Relaxed surfaces of CaH2 (P-3m1)

Miller indices refer to the conventional cell with roughly a = 3.6 Å, c = 4.0 Å. A slab's termination, or an adsorbate's site, needn't be the most stable one. Unless it was free, the lattice is the bulk crystal's, which may come from another functional.

A (0001) slab (4 Ca and 8 H atoms), relaxed in r2SCAN+rVV10:
12
Lattice="3.6156 0 0 -1.8078 3.1312 0 0 0 29.1577" pbc="T T F"
H 1.808 1.044 7.502
Ca 0 0 8.408
H 0 2.087 9.321
H 1.808 1.044 11.62
Ca 0 0 12.526
H 0 2.087 13.434
H 1.808 1.044 15.724
Ca 0 0 16.632
H 0 2.087 17.537
H 1.808 1.044 19.837
Ca 0 0 20.749
H 0 2.087 21.656
